Relaxed structures from a DFT study of Cl substituting for Ni at the coincidence interface of Pnma NiSi(010) with Ta-terminated WC-type TaN(0001)

They can include metastable forms and reference structures, such as a clean host or a free molecule. Learned potentials proposed many of the starting structures, and made any amorphous part.

A periodic cell (N57Ni72Si72Ta76), relaxed in r2SCAN with the first 58 atoms held:
277
Lattice="5.1101 5.5699 0 -15.3303 11.1397 0 -0.7997 1.3897 23.2833" pbc="T T T"
Ni -5.706 10.782 0.133
Si 3.203 4.311 0.188
Ni 1.537 6.147 0.25
Si -11.714 9.911 0.244
Ni -13.407 11.469 0.21
Si -9.02 13.521 0.212
Ni -1.057 0.913 0.331
Si 0.641 2.353 0.281
Si -1.726 4.547 0.31
Si -9.802 7.371 0.289
Si -7.123 8.72 0.261
Ni -8.191 11.133 0.304
Ni -10.764 12.067 0.304
Ni -5.947 6.6 0.428
Ni -0.877 6.773 0.406
Si -4.217 8.342 0.368
Si -1.801 9.191 0.352
Ni -3.2 11.145 0.428
Ni -3.438 6.082 0.469
Si 0.846 8.458 0.471
N -1.903 2.437 19.924
N 2.139 5.364 19.903
N 0.242 7.666 19.917
N -12.416 11.509 19.925
N -9.488 11.824 19.906
N -6.497 12.125 19.926
N -14.309 13.854 19.919
N -11.359 14.149 19.904
N -8.415 14.457 19.9
N -10.294 16.795 19.917
N -3.801 4.75 19.964
N -0.84 5.051 19.951
N -5.695 7.109 19.98
N -2.747 7.384 19.996
N -10.554 9.184 19.959
N -7.588 9.476 19.951
N -4.634 9.766 19.971
N -1.7 10.045 20.001
N -3.565 12.411 19.983
Ta 1.862 7.042 21.324
Ta -7.904 11.197 21.326
Ta -9.766 13.466 21.331
Ta -0.34 1.745 21.382
Ta 0.819 4.392 21.363
Ta -4.139 6.348 21.449
Ta -1.116 6.737 21.421
Ta -5.986 8.781 21.414
Ta -0.087 9.301 21.376
Ta -4.951 11.445 21.409
Ta -12.706 13.131 21.354
Ta -6.839 13.784 21.362
Ta -11.604 15.769 21.408
Ta -8.736 16.132 21.385
Ta -2.147 4.115 21.474
Ta -7.13 6.185 21.466
Ta -8.928 8.512 21.467
Ta -3.072 9.076 21.471
Ta -10.824 10.837 21.452
Ni -10.801 14.223 1.748
Si -7.137 12.461 1.817
Si -12.504 12.712 1.829
Si -9.955 16.375 1.754
Ni -0.777 3.148 1.948
Ni 1.778 3.717 1.895
Si 0.142 5.344 1.934
Si -9.843 10.753 1.922
Ni -8.217 14.825 1.863
Si 2.619 7.217 1.952
Ni -10.765 8.62 1.973
Ni -3.251 3.899 2.144
Si -4.979 5.386 2.107
Si -7.452 6.957 2.13
Ni -5.75 8.605 2.13
Si -2.356 7.155 2.16
Ni -0.655 8.703 2.225
Ni -8.22 9.204 2.201
Si -4.843 10.79 2.188
Ni -3.187 9.304 2.26
Ni -0.759 0.943 3.457
Si 0.93 2.443 3.55
Si 3.486 4.318 3.453
Ni -13.491 11.401 3.509
Ni -10.902 12.099 3.496
Si -9.214 13.6 3.504
Ni 1.796 5.87 3.618
Si -11.784 9.902 3.574
Ni -8.344 11.412 3.636
Si -1.596 4.414 3.704
Si -9.285 7.983 3.737
Ni -3.315 5.886 3.813
Ni -0.735 6.574 3.757
Si 0.953 8.086 3.784
Si -6.687 9.851 3.811
Ni -5.843 12.061 3.77
Ni -5.866 6.538 3.888
Si -4.208 8.061 3.867
Si -1.594 9.932 3.876
Ni -3.306 11.387 3.869
Si -10.001 16.393 5.138
Ni -0.611 3.083 5.246
Ni 1.935 3.734 5.218
Si 2.822 7.142 5.239
Si -10.012 10.828 5.231
Si -12.53 12.688 5.16
Ni -10.859 14.21 5.151
Ni -8.314 14.881 5.216
Si 0.274 5.271 5.339
Ni -10.894 8.634 5.332
Si -7.471 12.699 5.316
Ni -3.168 3.769 5.421
Ni -8.346 9.289 5.381
Si -4.881 5.261 5.515
Si -7.47 7.111 5.526
Si -2.316 7.147 5.46
Ni -0.625 8.654 5.498
Ni -3.217 9.299 5.537
Si -4.931 10.795 5.492
Ni -5.783 8.624 5.57
Ni -0.692 0.969 6.817
Ni -13.5 11.437 6.832
Si 0.953 2.51 6.929
Ni 1.92 5.866 6.933
Ni -8.485 11.428 6.945
Ni -10.981 12.11 6.889
Si -9.316 13.65 6.882
Si -11.791 15.431 6.88
Si -1.478 4.375 6.984
Ni -0.629 6.551 7.047
Si -9.377 8.007 7.05
Si -11.82 9.908 6.964
Ni -3.228 5.832 7.107
Si 1.056 8.058 7.112
Ni -5.949 12.095 7.095
Ni -5.851 6.51 7.204
Si -4.155 8.029 7.24
Si -6.844 9.891 7.169
Si -1.606 9.872 7.228
Ni -3.327 11.368 7.157
Si -10.019 16.446 8.443
Ni -8.335 14.945 8.532
Ni 1.994 3.712 8.569
Si 3.002 7.074 8.6
Si -10.044 10.898 8.612
Si -12.548 12.649 8.555
Si -7.658 12.739 8.627
Ni -10.842 14.21 8.595
Ni -0.493 3.251 8.658
Ni -3.011 3.756 8.698
Si 0.495 5.4 8.739
Si -2.205 7.031 8.73
Ni -8.471 9.198 8.693
Si -4.812 5.222 8.814
Si -7.531 7.101 8.834
Ni -11.03 8.643 8.783
Ni -5.846 8.629 8.808
Ni -0.502 8.59 8.808
Si -4.965 10.878 8.755
Ni -3.218 9.289 8.902
Ni -13.656 11.483 10.169
Ni 2.281 5.612 10.414
Ni -3.22 5.653 10.426
Ni -5.871 6.538 10.432
Ni -11.111 12.147 10.359
Si 0.854 2.584 10.469
Si -1.138 4.723 10.514
Si -9.768 7.668 10.501
Si -12.059 9.943 10.517
Ni -6.495 11.972 10.511
Si -12.077 14.568 10.498
Si -9.487 14.73 10.488
Ni -1.747 2.473 10.642
Si 4.495 6.007 10.589
Ni 0.118 6.684 10.585
Si -4.239 7.958 10.593
Si -7.322 9.704 10.614
Si -1.465 9.995 10.618
Ni -3.214 11.503 10.574
Si -8.82 12.176 10.644
Si 1.152 8.769 10.663
Ni -9.724 9.943 10.701
Ni -2.036 7.852 10.779
Ni -5.06 9.979 10.761
Ta 0.72 4.401 12.648
Ta -12.733 13.174 12.632
Ta 1.794 6.991 12.699
Ta -13.792 10.525 12.689
Ta -9.751 13.479 12.726
Ta -6.709 13.803 12.661
Ta -11.651 15.832 12.732
Ta -0.352 1.761 12.787
Ta -2.307 4.082 12.761
Ta -7.028 6.114 12.787
Ta -4.102 6.427 12.776
Ta -1.193 6.634 12.78
Ta -8.82 8.51 12.774
Ta -5.964 8.75 12.771
Ta -3.071 9.158 12.754
Ta -0.125 9.328 12.777
Ta -10.803 10.907 12.767
Ta -7.833 11.163 12.782
Ta -4.902 11.482 12.77
N -1.948 2.41 14.192
N 1.021 2.729 14.17
N -3.857 4.761 14.235
N -0.881 5.033 14.204
N 2.087 5.354 14.158
N -8.636 6.832 14.236
N -5.688 7.107 14.245
N -2.768 7.415 14.216
N 0.187 7.666 14.197
N -10.508 9.187 14.18
N -7.537 9.474 14.237
N -4.642 9.775 14.221
N -1.695 10.05 14.245
N -12.425 11.51 14.162
N -9.438 11.819 14.212
N -6.476 12.129 14.203
N -11.366 14.151 14.155
N -8.36 14.456 14.16
N -10.273 16.79 14.185
Ta -0.33 1.738 15.617
Ta -2.223 4.073 15.635
Ta 0.743 4.373 15.591
Ta -1.15 6.712 15.641
Ta 1.814 7.009 15.607
Ta -8.922 8.496 15.645
Ta -0.073 9.35 15.649
Ta -10.81 10.839 15.62
Ta -7.843 11.14 15.636
Ta -4.891 11.429 15.649
Ta -12.701 13.176 15.585
Ta -9.735 13.478 15.604
Ta -6.768 13.779 15.601
Ta -11.627 15.81 15.601
Ta -8.662 16.111 15.597
Ta -7.052 6.142 15.67
Ta -4.101 6.426 15.66
Ta -5.971 8.784 15.659
Ta -3.026 9.069 15.657
N 2.094 5.35 17.041
N -12.426 11.517 17.044
N -14.307 13.862 17.043
N -11.353 14.153 17.036
N -8.387 14.456 17.041
N -10.273 16.788 17.047
N -1.939 2.424 17.06
N -3.826 4.761 17.094
N -0.865 5.054 17.072
N -5.703 7.114 17.11
N -2.753 7.404 17.103
N 0.207 7.694 17.075
N -10.541 9.18 17.066
N -7.58 9.47 17.087
N -4.623 9.759 17.1
N -1.675 10.043 17.109
N -9.466 11.815 17.057
N -6.501 12.118 17.069
N -3.546 12.404 17.101
Ta -0.326 1.744 18.495
Ta -2.207 4.082 18.532
Ta 0.754 4.378 18.495
Ta -1.137 6.715 18.53
Ta 1.831 7.015 18.488
Ta -8.934 8.497 18.54
Ta -5.976 8.779 18.543
Ta -0.06 9.353 18.532
Ta -10.821 10.835 18.515
Ta -7.859 11.133 18.502
Ta -4.899 11.425 18.535
Ta -12.702 13.177 18.482
Ta -9.747 13.476 18.478
Ta -6.783 13.777 18.503
Ta -11.625 15.815 18.49
Ta -8.666 16.111 18.492
Ta -7.055 6.139 18.561
Ta -4.095 6.423 18.555
Ta -3.019 9.064 18.561

A periodic cell (ClN57Ni71Si72Ta76), relaxed in r2SCAN with the first 58 atoms held:
277
Lattice="5.1101 5.5699 0 -15.3303 11.1397 0 -0.7997 1.3897 23.2833" pbc="T T T"
Ni -5.706 10.782 0.133
Si 3.203 4.311 0.188
Ni 1.537 6.147 0.25
Si -11.714 9.911 0.244
Ni -13.407 11.469 0.21
Si -9.02 13.521 0.212
Ni -1.057 0.913 0.331
Si 0.641 2.353 0.281
Si -1.726 4.547 0.31
Si -9.802 7.371 0.289
Si -7.123 8.72 0.261
Ni -8.191 11.133 0.304
Ni -10.764 12.067 0.304
Ni -5.947 6.6 0.428
Ni -0.877 6.773 0.406
Si -4.217 8.342 0.368
Si -1.801 9.191 0.352
Ni -3.2 11.145 0.428
Ni -3.438 6.082 0.469
Si 0.846 8.458 0.471
N -1.903 2.437 19.924
N 2.139 5.364 19.903
N 0.242 7.666 19.917
N -12.416 11.509 19.925
N -9.488 11.824 19.906
N -6.497 12.125 19.926
N -14.309 13.854 19.919
N -11.359 14.149 19.904
N -8.415 14.457 19.9
N -10.294 16.795 19.917
N -3.801 4.75 19.964
N -0.84 5.051 19.951
N -5.695 7.109 19.98
N -2.747 7.384 19.996
N -10.554 9.184 19.959
N -7.588 9.476 19.951
N -4.634 9.766 19.971
N -1.7 10.045 20.001
N -3.565 12.411 19.983
Ta 1.862 7.042 21.324
Ta -7.904 11.197 21.326
Ta -9.766 13.466 21.331
Ta -0.34 1.745 21.382
Ta 0.819 4.392 21.363
Ta -4.139 6.348 21.449
Ta -1.116 6.737 21.421
Ta -5.986 8.781 21.414
Ta -0.087 9.301 21.376
Ta -4.951 11.445 21.409
Ta -12.706 13.131 21.354
Ta -6.839 13.784 21.362
Ta -11.604 15.769 21.408
Ta -8.736 16.132 21.385
Ta -2.147 4.115 21.474
Ta -7.13 6.185 21.466
Ta -8.928 8.512 21.467
Ta -3.072 9.076 21.471
Ta -10.824 10.837 21.452
Ni -10.788 14.23 1.74
Si -9.945 16.381 1.747
Si -7.09 12.466 1.794
Si -12.494 12.727 1.814
Ni -8.203 14.843 1.848
Ni -0.764 3.152 1.939
Ni 1.788 3.729 1.887
Si 0.151 5.345 1.925
Si 2.627 7.226 1.942
Si -9.827 10.77 1.922
Ni -10.738 8.636 1.974
Ni -3.234 3.904 2.133
Si -4.965 5.388 2.101
Si -7.427 6.978 2.123
Si -2.338 7.166 2.147
Ni -5.728 8.62 2.128
Ni -0.636 8.707 2.218
Ni -8.191 9.234 2.199
Si -4.816 10.804 2.181
Ni -3.164 9.314 2.252
Ni -0.742 0.958 3.437
Si 3.507 4.331 3.443
Si 0.946 2.461 3.543
Ni -13.472 11.428 3.493
Ni -10.875 12.134 3.481
Si -9.188 13.632 3.493
Ni 1.817 5.877 3.608
Si -11.755 9.944 3.55
Ni -8.304 11.448 3.613
Si -1.567 4.415 3.692
Ni -0.707 6.578 3.741
Si -9.234 8.005 3.733
Ni -3.279 5.889 3.789
Si -4.161 8.063 3.848
Si 0.982 8.089 3.772
Si -6.651 9.884 3.797
Ni -3.262 11.406 3.845
Ni -5.796 12.089 3.77
Ni -5.828 6.547 3.89
Si -1.557 9.944 3.861
Si -12.5 12.725 5.135
Ni -10.823 14.247 5.142
Si -9.986 16.425 5.125
Ni -0.584 3.092 5.242
Ni 1.96 3.754 5.21
Si 2.858 7.141 5.226
Si -9.952 10.881 5.212
Ni -8.276 14.941 5.186
Si 0.301 5.281 5.326
Ni -10.844 8.689 5.296
Si -7.439 12.775 5.265
Ni -3.118 3.767 5.403
Si -2.27 7.152 5.437
Ni -8.292 9.323 5.37
Si -4.812 5.246 5.475
Si -7.426 7.126 5.514
Ni -5.72 8.64 5.524
Ni -0.583 8.659 5.48
Ni -3.157 9.319 5.507
Si -4.856 10.806 5.459
Ni -0.665 0.984 6.824
Ni -13.48 11.484 6.809
Ni -10.926 12.209 6.837
Si 0.976 2.539 6.93
Ni 1.95 5.875 6.921
Si -11.78 10.029 6.882
Ni -8.396 11.513 6.907
Si -9.227 13.71 6.885
Si -11.76 15.445 6.876
Si -1.437 4.378 6.988
Ni -0.585 6.559 7.031
Si -9.296 8.031 7.027
Ni -5.883 12.15 6.988
Ni -3.162 5.845 7.094
Ni -5.733 6.525 7.107
Si 1.102 8.068 7.097
Si -6.751 9.949 7.096
Si -4.055 8.053 7.204
Si -1.562 9.891 7.218
Ni -3.293 11.39 7.19
Si -9.936 10.987 8.511
Si -12.505 12.674 8.533
Ni -8.253 15.008 8.534
Si -9.984 16.465 8.45
Ni 2.03 3.726 8.567
Si 3.023 7.067 8.604
Ni -10.886 8.817 8.561
Ni -8.316 9.267 8.583
Si -7.458 12.801 8.613
Ni -10.795 14.232 8.581
Ni -0.466 3.252 8.668
Ni -2.97 3.758 8.704
Si 0.525 5.408 8.729
Si -7.35 7.137 8.664
Si -2.144 7.08 8.71
Ni -5.729 8.642 8.724
Si -5.022 10.884 8.703
Si -4.742 5.242 8.78
Ni -0.427 8.606 8.781
Ni -3.167 9.325 8.897
Ni -13.641 11.54 10.166
Ni -5.771 6.567 10.325
Ni -11.051 12.221 10.33
Ni 2.31 5.59 10.419
Ni -3.122 5.721 10.389
Si 0.848 2.627 10.498
Si -1.092 4.7 10.523
Si -12.046 10.054 10.53
Si -12.036 14.55 10.498
Si -9.425 14.745 10.475
Ni -1.775 2.465 10.642
Si 4.515 6.017 10.604
Ni 0.152 6.681 10.58
Si -4.14 7.965 10.588
Si -7.263 9.639 10.592
Si -1.386 10.063 10.617
Ni -9.536 10.159 10.573
Ni -6.52 11.837 10.601
Si -8.738 12.323 10.63
Si -10.616 8.205 10.679
Si 1.122 8.828 10.668
Ni -4.982 9.962 10.707
Ni -1.939 7.931 10.754
Cl -8.565 6.775 11.147
Ta -12.746 13.174 12.639
Ta 0.704 4.398 12.659
Ta 1.782 6.99 12.704
Ta -8.885 8.549 12.745
Ta -13.842 10.543 12.713
Ta -9.812 13.487 12.728
Ta -6.875 13.771 12.74
Ta -11.681 15.839 12.748
Ta -0.374 1.772 12.801
Ta -2.325 4.079 12.759
Ta -7.008 6.095 12.795
Ta -4.124 6.398 12.755
Ta -1.197 6.622 12.767
Ta -5.955 8.744 12.759
Ta -3.057 9.101 12.781
Ta -0.14 9.292 12.803
Ta -10.835 10.879 12.755
Ta -7.91 11.133 12.794
Ta -4.976 11.436 12.793
N -1.967 2.409 14.197
N 1.001 2.729 14.179
N -3.869 4.75 14.238
N -0.897 5.029 14.207
N 2.071 5.356 14.169
N -8.67 6.821 14.231
N -5.702 7.091 14.239
N -2.784 7.399 14.212
N 0.176 7.652 14.208
N -10.564 9.172 14.173
N -7.58 9.458 14.227
N -4.659 9.758 14.223
N -12.457 11.511 14.167
N -9.485 11.817 14.214
N -6.518 12.104 14.223
N -11.4 14.155 14.171
N -8.435 14.468 14.191
N -10.303 16.796 14.2
N -1.701 10.034 14.251
Ta -0.348 1.74 15.626
Ta -2.238 4.071 15.638
Ta 0.727 4.372 15.599
Ta -1.165 6.706 15.643
Ta 1.799 7.007 15.614
Ta -8.947 8.485 15.639
Ta -10.837 10.831 15.621
Ta -7.873 11.127 15.642
Ta -12.724 13.175 15.595
Ta -9.766 13.474 15.615
Ta -6.799 13.767 15.621
Ta -11.649 15.811 15.613
Ta -8.69 16.114 15.611
Ta -7.073 6.133 15.668
Ta -4.116 6.418 15.658
Ta -5.993 8.771 15.653
Ta -3.044 9.06 15.663
Ta -0.086 9.344 15.658
Ta -4.912 11.417 15.652
N 2.082 5.35 17.048
N -14.319 13.862 17.049
N -11.369 14.152 17.044
N -8.408 14.453 17.049
N -1.95 2.424 17.065
N -3.837 4.759 17.097
N -0.877 5.053 17.075
N -5.716 7.109 17.107
N -2.765 7.399 17.103
N 0.195 7.69 17.079
N -10.557 9.174 17.068
N -7.596 9.46 17.084
N -4.639 9.751 17.101
N -1.688 10.04 17.112
N -12.442 11.515 17.05
N -9.486 11.808 17.06
N -6.518 12.109 17.075
N -3.561 12.397 17.097
N -10.288 16.788 17.055
Ta -0.333 1.744 18.499
Ta -2.213 4.082 18.534
Ta 0.746 4.377 18.499
Ta -1.143 6.714 18.532
Ta 1.824 7.015 18.492
Ta -8.942 8.493 18.539
Ta -5.985 8.775 18.542
Ta -0.067 9.352 18.534
Ta -10.83 10.831 18.516
Ta -7.868 11.128 18.503
Ta -4.908 11.421 18.535
Ta -12.71 13.175 18.487
Ta -9.756 13.474 18.483
Ta -6.792 13.773 18.507
Ta -11.632 15.814 18.495
Ta -8.675 16.11 18.498
Ta -7.062 6.136 18.561
Ta -4.101 6.421 18.555
Ta -3.027 9.062 18.562

A slab (ClN57Ni71Si72Ta76), relaxed in r2SCAN with the first 58 atoms held:
277
Lattice="5.1101 5.5699 0 -15.3303 11.1397 0 0 0 34.4" pbc="T T F"
N -0.074 0.085 13.691
N -1.903 2.437 13.698
N 1.021 2.714 13.693
N -3.801 4.75 13.738
N -0.84 5.051 13.725
N 2.139 5.364 13.677
N 0.242 7.666 13.691
N -10.554 9.184 13.733
N -7.588 9.476 13.725
N -4.634 9.766 13.745
N -12.416 11.509 13.699
N -9.488 11.824 13.68
N -6.497 12.125 13.7
N -11.359 14.149 13.678
N -8.415 14.457 13.674
N -8.675 6.841 13.757
N -5.695 7.109 13.754
N -2.747 7.384 13.77
N -1.7 10.045 13.775
Ta 0.819 4.392 15.137
Ta 1.862 7.042 15.098
Ta -7.904 11.197 15.1
Ta -12.706 13.131 15.128
Ta -9.766 13.466 15.105
Ta -6.839 13.784 15.136
Ta -0.34 1.745 15.156
Ta -2.147 4.115 15.248
Ta 3.726 4.629 15.182
Ta -7.13 6.185 15.24
Ta -4.139 6.348 15.224
Ta -1.116 6.737 15.195
Ta -8.928 8.512 15.241
Ta -5.986 8.781 15.188
Ta -3.072 9.076 15.245
Ta -0.087 9.301 15.15
Ta -13.846 10.562 15.159
Ta -10.824 10.837 15.226
Ta -4.951 11.445 15.183
Si 2.403 5.701 17.246
Ni -6.505 12.171 17.19
Ni 1.123 1.718 17.268
Si -0.159 3.743 17.339
Ni 0.737 7.537 17.307
Si -10.601 8.76 17.346
Si -7.922 10.109 17.319
Si -12.514 11.301 17.301
Si -9.82 14.911 17.269
Ni -1.857 2.303 17.388
Si -2.525 5.937 17.367
Si -5.017 9.732 17.426
Si -2.6 10.581 17.409
Ni -8.991 12.522 17.361
Ni -11.563 13.456 17.361
Si -5.064 4.278 17.529
Ni -9.11 6.964 17.486
Ni -4.237 7.472 17.526
Ni -6.747 7.99 17.485
Ni -1.676 8.162 17.463
Cl 2.156 5.355 4.689
Ta -0.301 1.758 6.518
Ta -5.157 3.8 6.538
Ta -2.205 4.098 6.533
Ta 0.697 4.353 6.497
Ta 3.774 4.641 6.489
Ta -7.034 6.142 6.544
Ta -4.09 6.441 6.543
Ta -1.161 6.751 6.534
Ta 1.816 7.089 6.501
Ta -8.912 8.475 6.532
Ta -5.961 8.777 6.542
Ta -3.006 9.079 6.546
Ta -13.763 10.524 6.505
Ta -10.795 10.816 6.509
Ta -7.833 11.114 6.521
Ta -4.878 11.41 6.537
Ta -12.687 13.135 6.506
Ta -9.719 13.455 6.506
Ta -6.755 13.747 6.516
N 2.097 5.36 7.927
N -0.042 0.073 7.967
N -1.94 2.438 7.981
N 1.016 2.714 7.968
N -3.824 4.782 8.008
N -0.867 5.071 7.988
N -8.651 6.822 8.009
N -5.698 7.119 8.017
N -2.741 7.415 8.012
N 0.21 7.716 7.993
N -10.53 9.163 7.988
N -7.575 9.457 8.001
N -4.619 9.754 8.013
N -1.668 10.054 8.015
N -12.416 11.512 7.972
N -9.455 11.799 7.978
N -6.496 12.095 7.993
N -11.338 14.142 7.963
N -8.38 14.44 7.975
Ta -0.335 1.743 9.383
Ta -5.174 3.8 9.418
Ta -2.217 4.092 9.408
Ta 0.746 4.384 9.374
Ta 3.703 4.674 9.368
Ta -7.054 6.142 9.429
Ta -4.097 6.437 9.427
Ta -1.137 6.729 9.409
Ta 1.821 7.021 9.378
Ta -8.933 8.484 9.412
Ta -5.976 8.778 9.422
Ta -3.02 9.074 9.429
Ta -13.776 10.535 9.381
Ta -10.816 10.829 9.389
Ta -7.857 11.122 9.397
Ta -4.899 11.417 9.416
Ta -12.703 13.177 9.376
Ta -9.74 13.467 9.38
Ta -6.781 13.761 9.393
N -0.057 0.081 10.822
N -1.935 2.43 10.834
N 1.02 2.724 10.821
N -0.862 5.066 10.849
N 2.098 5.358 10.815
N 0.212 7.703 10.849
N -10.543 9.173 10.846
N -12.426 11.514 10.827
N -9.471 11.805 10.832
N -6.507 12.104 10.845
N -11.354 14.155 10.818
N -8.392 14.449 10.826
N -3.821 4.773 10.868
N -8.66 6.827 10.873
N -5.705 7.115 10.879
N -2.747 7.41 10.877
N -7.586 9.461 10.858
N -4.626 9.755 10.874
N -1.673 10.049 10.882
Ta -0.327 1.746 12.268
Ta -5.168 3.787 12.304
Ta -2.205 4.087 12.305
Ta 0.754 4.381 12.27
Ta 3.705 4.676 12.264
Ta -7.055 6.139 12.332
Ta -4.093 6.426 12.327
Ta -1.135 6.72 12.303
Ta 1.832 7.019 12.262
Ta -8.935 8.493 12.312
Ta -5.978 8.777 12.314
Ta -3.018 9.066 12.333
Ta -13.778 10.54 12.27
Ta -10.823 10.831 12.289
Ta -7.861 11.127 12.273
Ta -4.901 11.422 12.306
Ta -12.703 13.176 12.261
Ta -9.748 13.473 12.254
Ta -6.784 13.772 12.28
Si -0.55 1.053 18.805
Ni 3.729 4.473 18.805
Si 2.019 2.977 18.873
Ni -14.127 10.656 18.906
Si -7.921 13.858 18.856
Si -3.3 3.028 19.013
Ni -1.589 4.533 19.01
Ni 0.962 5.109 18.951
Si -0.673 6.734 18.996
Ni -11.551 10.013 19.03
Si -10.634 12.144 18.971
Ni -4.058 5.277 19.217
Si -5.767 6.775 19.165
Si -8.232 8.349 19.191
Si -3.156 8.525 19.227
Ni -6.532 10 19.183
Si -5.613 12.187 19.239
Ni -1.455 10.08 19.29
Ni -8.999 10.61 19.258
Ni -3.971 10.686 19.327
Ni 1.031 1.653 20.534
Ni -1.582 2.323 20.525
Si 2.668 5.7 20.506
Ni -11.698 13.504 20.525
Si -9.999 14.998 20.542
Si 0.102 3.827 20.601
Si -12.576 11.317 20.605
Ni 0.976 7.244 20.676
Ni -9.123 12.82 20.673
Si -2.411 5.775 20.783
Ni -1.545 7.938 20.837
Si -10.057 9.38 20.776
Si -7.453 11.274 20.841
Ni -6.623 13.472 20.811
Si -4.965 3.883 20.854
Si -7.486 5.744 20.945
Ni -9.188 7.217 20.938
Ni -4.112 7.262 20.903
Si -4.987 9.439 20.922
Ni -6.648 7.918 20.951
Si -0.587 1.058 22.181
Si 1.991 2.913 22.197
Ni 3.667 4.442 22.17
Ni -14.211 10.727 22.246
Si -3.129 2.91 22.338
Ni -1.443 4.434 22.332
Ni 1.105 5.104 22.267
Ni -11.668 10.061 22.348
Si -10.789 12.265 22.273
Si -8.249 14.129 22.341
Si -0.554 6.631 22.425
Ni -9.12 10.727 22.391
Ni -3.985 5.12 22.508
Si -3.116 8.516 22.547
Si -5.705 12.208 22.53
Si -5.678 6.634 22.599
Si -8.234 8.537 22.566
Ni -6.552 10.032 22.591
Ni -1.429 10.02 22.581
Ni -4.003 10.693 22.598
Ni 1.017 1.672 23.895
Ni -1.502 2.293 23.875
Si 0.167 3.809 23.934
Si 2.71 5.614 23.905
Ni -11.785 13.535 23.905
Si -10.103 15.069 23.912
Si -12.58 11.353 23.974
Ni -9.227 12.9 23.994
Si -2.339 5.7 24.106
Ni 1.087 7.183 24.057
Si -10.144 9.492 24.064
Si -7.583 11.362 24.145
Ni -6.692 13.554 24.104
Si -4.88 3.826 24.203
Ni -9.226 7.249 24.171
Ni -4.035 7.21 24.199
Ni -1.468 7.891 24.151
Si -7.514 5.7 24.296
Ni -6.642 7.887 24.283
Si -4.975 9.417 24.276
Si -0.695 0.998 25.52
Ni -14.205 10.796 25.505
Ni -1.308 4.447 25.641
Ni 3.627 4.385 25.581
Ni 1.172 4.958 25.593
Si -2.865 2.737 25.678
Ni -9.2 10.774 25.665
Si -10.749 12.468 25.652
Si -8.313 14.247 25.682
Si 1.945 2.718 25.782
Si -0.355 6.606 25.801
Si -3.066 8.57 25.779
Si -8.377 8.664 25.755
Ni -6.649 10.097 25.812
Ni -11.708 10.222 25.798
Si -5.785 12.259 25.779
Ni -3.877 5.001 25.902
Si -5.587 6.521 25.895
Ni -1.317 9.982 25.925
Ni -4.071 10.744 25.897
Ni -6.76 7.941 27.127
Ni 0.672 1.365 27.307
Ni -3.982 7.243 27.291
Ni -9.325 7.395 27.296
Ni -1.436 7.813 27.284
Ni -6.856 13.569 27.3
Si 0.11 3.66 27.383
Si -2.236 5.771 27.433
Si -12.575 11.705 27.35
Ni -11.563 13.83 27.363
Si -7.566 5.958 27.495
Si 0.402 8.979 27.45
Si -10.178 9.453 27.479
Si -10.212 15.81 27.467
Si 2.421 4.764 27.622
Si -5.106 9.257 27.568
Si -7.998 11.488 27.559
Ni -2.452 3.564 27.687
Ni -10.293 11.669 27.749
Si -1.651 1.43 27.763
Ni -2.98 9.495 27.894
Ni -5.851 11.284 27.865
Si -9.187 13.674 27.915
